Relaxed point defects in AuScO2 (R-3m)

Each is one defect in a periodic cell, named by the atoms that it adds and removes. Nearby atoms may have rearranged, and its site needn't be the most stable one. Unless it was free, the lattice is the bulk crystal's, which may come from another functional.

One O vacancy (Au16O31Sc16, charge +2), loosely relaxed in r2SCAN:
63
Lattice="6.4726 -3.737 -6.0852 0 7.4739 -6.0852 6.4726 3.737 6.0852" pbc="T T T"
Au 6.471 3.775 -11.909
O 6.471 1.938 -8.185
O 4.91 4.638 -8.19
O 8.038 4.641 -8.186
Au 4.926 -1.005 -6.077
Au 8.022 -1.006 -6.079
Au 6.475 1.907 -6.124
Au 4.87 4.651 -6.128
Au 8.08 4.652 -6.125
Au 3.128 7.467 -6.079
Au 9.818 7.466 -6.078
O 3.221 1.86 -4.056
O 6.474 1.871 -4.084
O 9.725 1.86 -4.055
O 4.851 4.671 -4.087
O 8.094 4.672 -4.085
O 6.473 7.49 -4.058
O 4.892 -0.938 -4.034
O 8.055 -0.938 -4.037
O 1.624 4.712 -4.04
O 11.32 4.709 -4.041
O 3.209 7.449 -4.04
O 9.735 7.449 -4.041
Sc 4.83 0.962 -3.08
Sc 8.116 0.961 -3.08
Sc 3.244 3.706 -3.085
Sc 6.473 3.738 -3.067
Sc 9.7 3.706 -3.083
Sc 4.886 6.546 -3.086
Sc 8.058 6.546 -3.082
Sc 6.474 -1.717 -2.9
Sc 1.748 6.467 -2.902
Sc 11.196 6.466 -2.908
O 4.849 2.805 -2.064
O 8.094 2.804 -2.063
O 6.471 5.606 -2.064
O 3.228 -0.008 -2.037
O 9.714 -0.009 -2.036
O 6.472 0.079 -2.028
O 1.604 2.804 -2.041
O 11.339 2.804 -2.04
O 3.301 5.567 -2.029
O 9.645 5.568 -2.029
O 4.849 8.414 -2.044
O 8.093 8.415 -2.042
Au 6.474 0.029 0.002
Au 4.824 2.801 -0.024
Au 8.124 2.799 -0.023
Au 3.265 5.586 0.004
Au 6.474 5.615 -0.025
Au 9.685 5.586 0.003
Au 4.912 8.494 0.003
Au 8.035 8.493 0.004
O 4.829 2.791 2.012
O 8.117 2.791 2.013
O 6.472 5.633 2.009
Sc 3.24 1.873 3.017
Sc 6.472 1.904 3.05
Sc 9.705 1.871 3.018
Sc 8.058 4.653 3.048
Sc 6.472 7.472 3.016
Sc 4.886 4.652 3.05
O 6.472 3.737 4.014

One O vacancy (Au16O31Sc16), loosely relaxed in r2SCAN:
63
Lattice="6.4726 -3.737 -6.0852 0 7.4739 -6.0852 6.4726 3.737 6.0852" pbc="T T T"
Au 6.471 3.746 -11.259
O 6.472 1.93 -8.21
O 4.902 4.642 -8.209
O 8.043 4.642 -8.208
Au 4.867 -0.939 -6.089
Au 6.474 1.896 -6.144
Au 4.878 4.659 -6.145
Au 8.069 4.66 -6.144
Au 11.328 4.682 -6.09
O 4.845 -0.896 -4.05
O 8.102 -0.897 -4.052
O 3.223 1.863 -4.054
O 6.473 1.865 -4.089
O 9.723 1.862 -4.055
O 1.64 4.643 -4.052
O 11.305 4.644 -4.051
O 4.85 4.677 -4.091
O 8.096 4.676 -4.09
O 3.271 7.472 -4.06
O 6.473 7.492 -4.052
O 9.675 7.471 -4.06
Sc 6.473 -1.798 -3.06
Sc 4.838 0.956 -3.061
Sc 8.107 0.955 -3.062
Sc 3.244 3.715 -3.062
Sc 6.472 3.74 -3.105
Sc 9.7 3.714 -3.063
Sc 1.678 6.507 -3.07
Sc 4.879 6.547 -3.066
Sc 8.066 6.547 -3.065
Sc 11.266 6.507 -3.066
O 6.472 0.016 -2.057
O 4.869 2.814 -2.062
O 8.074 2.814 -2.062
O 3.248 5.602 -2.064
O 6.471 5.592 -2.062
O 9.695 5.6 -2.063
O 3.239 -0.009 -2.048
O 9.705 -0.008 -2.047
O 1.613 2.81 -2.042
O 11.33 2.809 -2.041
O 4.841 8.411 -2.043
O 8.102 8.411 -2.044
Au 3.224 -0.007 -0.015
Au 6.476 0.006 -0.008
Au 9.724 -0.004 -0.015
Au 1.613 2.799 -0.005
Au 4.858 2.8 -0.014
Au 8.092 2.803 -0.014
Au 3.242 5.606 -0.014
Au 6.473 5.605 -0.012
Au 9.707 5.602 -0.012
Au 8.089 8.415 -0.006
O 4.845 2.797 2.028
O 8.1 2.797 2.028
O 6.473 5.622 2.03
Sc 3.239 1.872 3.008
Sc 9.705 1.871 3.005
Sc 6.472 7.471 3.018
Sc 6.472 1.923 3.097
Sc 4.9 4.645 3.091
Sc 8.044 4.646 3.092
O 6.471 3.738 4.043

One O vacancy (Au16O31Sc16, charge +1, atomic moments summing to 0.8 μB), relaxed in r2SCAN:
63
Lattice="6.4726 -3.737 -6.0852 0 7.4739 -6.0852 6.4726 3.737 6.0852" pbc="T T T"
Au 6.464 3.749 -11.601
O 6.473 1.942 -8.217
O 4.913 4.637 -8.222
O 8.035 4.64 -8.218
Au 4.877 4.658 -6.154
Au 8.073 4.658 -6.151
Au 4.897 -0.959 -6.093
Au 8.059 -0.958 -6.095
Au 6.476 1.919 -6.149
O 4.859 -0.911 -4.055
O 8.089 -0.911 -4.058
O 3.22 1.861 -4.061
O 6.475 1.869 -4.097
O 9.728 1.861 -4.062
O 1.633 4.666 -4.057
O 4.85 4.676 -4.1
O 8.099 4.675 -4.098
O 11.314 4.664 -4.06
O 3.25 7.468 -4.062
O 6.474 7.495 -4.061
O 9.697 7.467 -4.061
Sc 4.835 0.959 -3.078
Sc 8.114 0.957 -3.078
Sc 3.245 3.711 -3.079
Sc 6.473 3.741 -3.098
Sc 9.704 3.711 -3.078
Sc 4.883 6.548 -3.082
Sc 8.064 6.548 -3.081
Sc 6.475 -1.762 -3.024
Sc 1.707 6.492 -3.027
Sc 11.241 6.49 -3.031
O 6.473 0.03 -2.058
O 4.862 2.811 -2.069
O 8.083 2.811 -2.07
O 3.257 5.595 -2.062
O 6.472 5.598 -2.068
O 9.69 5.596 -2.062
O 4.846 8.413 -2.051
O 3.238 -0.008 -2.048
O 9.71 -0.008 -2.047
O 1.609 2.81 -2.05
O 11.337 2.809 -2.047
O 8.1 8.411 -2.049
Au 3.187 0.001 -0.014
Au 6.477 0.014 -0.012
Au 9.769 -0.001 -0.013
Au 4.851 2.812 -0.021
Au 8.102 2.809 -0.022
Au 3.246 5.605 -0.014
Au 6.476 5.606 -0.021
Au 9.705 5.604 -0.015
Au 4.886 8.447 -0.012
Au 8.066 8.447 -0.01
O 4.846 2.799 2.019
O 8.104 2.8 2.018
O 6.475 5.619 2.019
Sc 3.243 1.876 3.004
Sc 9.703 1.875 3.007
Sc 6.472 7.47 3.009
Sc 6.475 1.919 3.082
Sc 4.897 4.648 3.08
Sc 8.05 4.647 3.082
O 6.472 3.739 4.057

One O vacancy (Au16O31Sc16, charge +2), loosely relaxed in HSE06:
63
Lattice="6.4726 -3.737 -6.0852 0 7.4739 -6.0852 6.4726 3.737 6.0852" pbc="T T T"
Au 6.47 3.777 -12.053
O 6.472 1.945 -8.181
O 4.916 4.636 -8.185
O 8.03 4.636 -8.184
Au 4.924 -0.995 -6.078
Au 8.022 -0.998 -6.078
Au 6.474 1.91 -6.121
Au 4.872 4.653 -6.123
Au 8.075 4.653 -6.123
Au 1.572 4.751 -6.08
Au 3.138 7.461 -6.077
Au 9.807 7.461 -6.077
O 3.227 1.863 -4.052
O 6.473 1.869 -4.082
O 9.718 1.864 -4.052
O 4.849 4.673 -4.082
O 8.096 4.673 -4.082
O 6.473 7.481 -4.053
O 4.898 -0.941 -4.035
O 8.047 -0.941 -4.035
O 1.626 4.715 -4.037
O 11.318 4.715 -4.038
O 3.204 7.443 -4.038
O 9.74 7.444 -4.039
Sc 4.832 0.965 -3.075
Sc 8.114 0.965 -3.075
Sc 3.248 3.705 -3.077
Sc 6.473 3.739 -3.064
Sc 9.697 3.705 -3.076
Sc 4.889 6.544 -3.076
Sc 8.056 6.544 -3.075
Sc 6.473 -1.697 -2.876
Sc 1.766 6.455 -2.878
Sc 11.18 6.456 -2.882
O 4.853 2.805 -2.061
O 8.092 2.805 -2.061
O 6.472 5.605 -2.061
O 3.227 -0.008 -2.036
O 9.717 -0.008 -2.035
O 6.473 0.086 -2.018
O 1.604 2.802 -2.039
O 11.341 2.802 -2.039
O 3.307 5.564 -2.018
O 9.64 5.565 -2.018
O 4.851 8.418 -2.041
O 8.093 8.418 -2.041
Au 6.474 0.031 0.01
Au 4.828 2.799 -0.023
Au 8.119 2.799 -0.023
Au 3.264 5.586 0.012
Au 6.474 5.622 -0.025
Au 9.686 5.585 0.011
Au 4.903 8.489 0.004
O 4.821 2.785 2.007
O 8.124 2.785 2.008
O 6.472 5.641 2.004
Sc 3.238 1.871 3.018
Sc 6.472 1.899 3.034
Sc 9.707 1.871 3.018
Sc 4.882 4.655 3.033
Sc 8.063 4.655 3.032
Sc 6.473 7.473 3.017
O 6.473 3.737 3.966

One O vacancy (Au16O31Sc16, charge +1, atomic moments summing to 0.7 μB), loosely relaxed in HSE06:
63
Lattice="6.4726 -3.737 -6.0852 0 7.4739 -6.0852 6.4726 3.737 6.0852" pbc="T T T"
Au 6.468 3.751 -11.74
O 6.474 1.945 -8.21
O 4.917 4.637 -8.214
O 8.031 4.637 -8.212
Au 4.897 -0.959 -6.091
Au 8.055 -0.958 -6.093
Au 6.477 1.913 -6.144
Au 1.602 4.714 -6.092
Au 4.883 4.658 -6.147
Au 8.072 4.657 -6.145
Au 9.765 7.466 -6.095
O 4.865 -0.916 -4.054
O 8.082 -0.916 -4.055
O 3.225 1.864 -4.063
O 6.474 1.869 -4.094
O 9.721 1.865 -4.062
O 1.634 4.674 -4.055
O 4.85 4.675 -4.096
O 8.097 4.675 -4.094
O 11.313 4.674 -4.057
O 3.242 7.462 -4.059
O 6.473 7.487 -4.062
O 9.704 7.462 -4.059
Sc 4.834 0.962 -3.076
Sc 8.113 0.961 -3.075
Sc 3.248 3.709 -3.076
Sc 6.473 3.741 -3.089
Sc 9.701 3.71 -3.075
Sc 4.886 6.546 -3.077
Sc 8.061 6.547 -3.076
Sc 6.474 -1.744 -2.998
Sc 1.724 6.481 -2.999
Sc 11.225 6.481 -3.002
O 6.473 0.038 -2.05
O 4.862 2.81 -2.065
O 8.085 2.81 -2.066
O 3.266 5.591 -2.052
O 6.473 5.599 -2.065
O 9.682 5.591 -2.052
O 3.236 -0.006 -2.046
O 9.711 -0.006 -2.045
O 1.61 2.809 -2.048
O 11.337 2.809 -2.046
O 4.848 8.413 -2.048
O 8.099 8.413 -2.047
Au 3.188 -0.007 -0.011
Au 6.478 0.018 -0.009
Au 4.848 2.809 -0.023
Au 8.106 2.808 -0.024
Au 3.248 5.606 -0.011
Au 6.476 5.615 -0.023
Au 9.705 5.607 -0.011
Au 4.878 8.452 -0.008
O 4.837 2.794 2.012
O 8.11 2.793 2.011
O 6.473 5.628 2.011
Sc 3.242 1.874 3.009
Sc 9.704 1.874 3.01
Sc 6.473 7.471 3.012
Sc 6.474 1.915 3.064
Sc 8.052 4.649 3.062
Sc 4.894 4.65 3.062
O 6.473 3.74 4.013

One O vacancy (Au16O31Sc16), relaxed in HSE06:
63
Lattice="6.4726 -3.737 -6.0852 0 7.4739 -6.0852 6.4726 3.737 6.0852" pbc="T T T"
Au 6.473 3.741 -11.311
O 6.473 1.929 -8.201
O 4.903 4.643 -8.201
O 8.041 4.642 -8.201
Au 4.87 -0.937 -6.089
Au 8.08 -0.938 -6.088
Au 6.475 1.898 -6.138
Au 1.621 4.681 -6.089
Au 4.88 4.657 -6.138
Au 8.069 4.658 -6.138
Au 11.325 4.682 -6.089
Au 3.223 7.464 -6.099
O 4.846 -0.9 -4.05
O 3.227 1.865 -4.058
O 6.472 1.868 -4.085
O 9.717 1.865 -4.058
O 1.64 4.648 -4.051
O 11.305 4.649 -4.051
O 4.851 4.675 -4.086
O 8.093 4.675 -4.085
O 3.265 7.469 -4.058
O 6.472 7.486 -4.055
O 9.679 7.469 -4.059
O 8.098 -0.9 -4.05
Sc 4.837 0.955 -3.061
Sc 8.107 0.955 -3.061
Sc 3.243 3.714 -3.061
Sc 6.472 3.74 -3.091
Sc 9.702 3.714 -3.062
Sc 1.685 6.502 -3.054
Sc 4.878 6.548 -3.064
Sc 8.067 6.548 -3.063
Sc 11.26 6.503 -3.053
Sc 6.472 -1.79 -3.049
O 6.472 0.021 -2.053
O 4.866 2.812 -2.059
O 8.079 2.812 -2.059
O 3.252 5.599 -2.058
O 6.472 5.597 -2.06
O 9.693 5.599 -2.058
O 3.237 -0.006 -2.046
O 9.708 -0.006 -2.046
O 1.612 2.809 -2.04
O 11.332 2.809 -2.041
O 4.845 8.413 -2.042
O 8.1 8.413 -2.042
Au 6.474 0.007 -0.008
Au 9.725 -0.009 -0.014
Au 4.857 2.802 -0.016
Au 8.094 2.802 -0.016
Au 3.241 5.603 -0.012
Au 6.475 5.608 -0.016
Au 9.708 5.604 -0.012
O 4.838 2.795 2.02
O 8.106 2.795 2.02
O 6.472 5.627 2.021
Sc 3.239 1.871 3.011
Sc 9.705 1.871 3.01
Sc 6.472 7.472 3.018
Sc 6.472 1.921 3.082
Sc 4.898 4.648 3.079
Sc 8.046 4.648 3.079
O 6.472 3.739 4.004
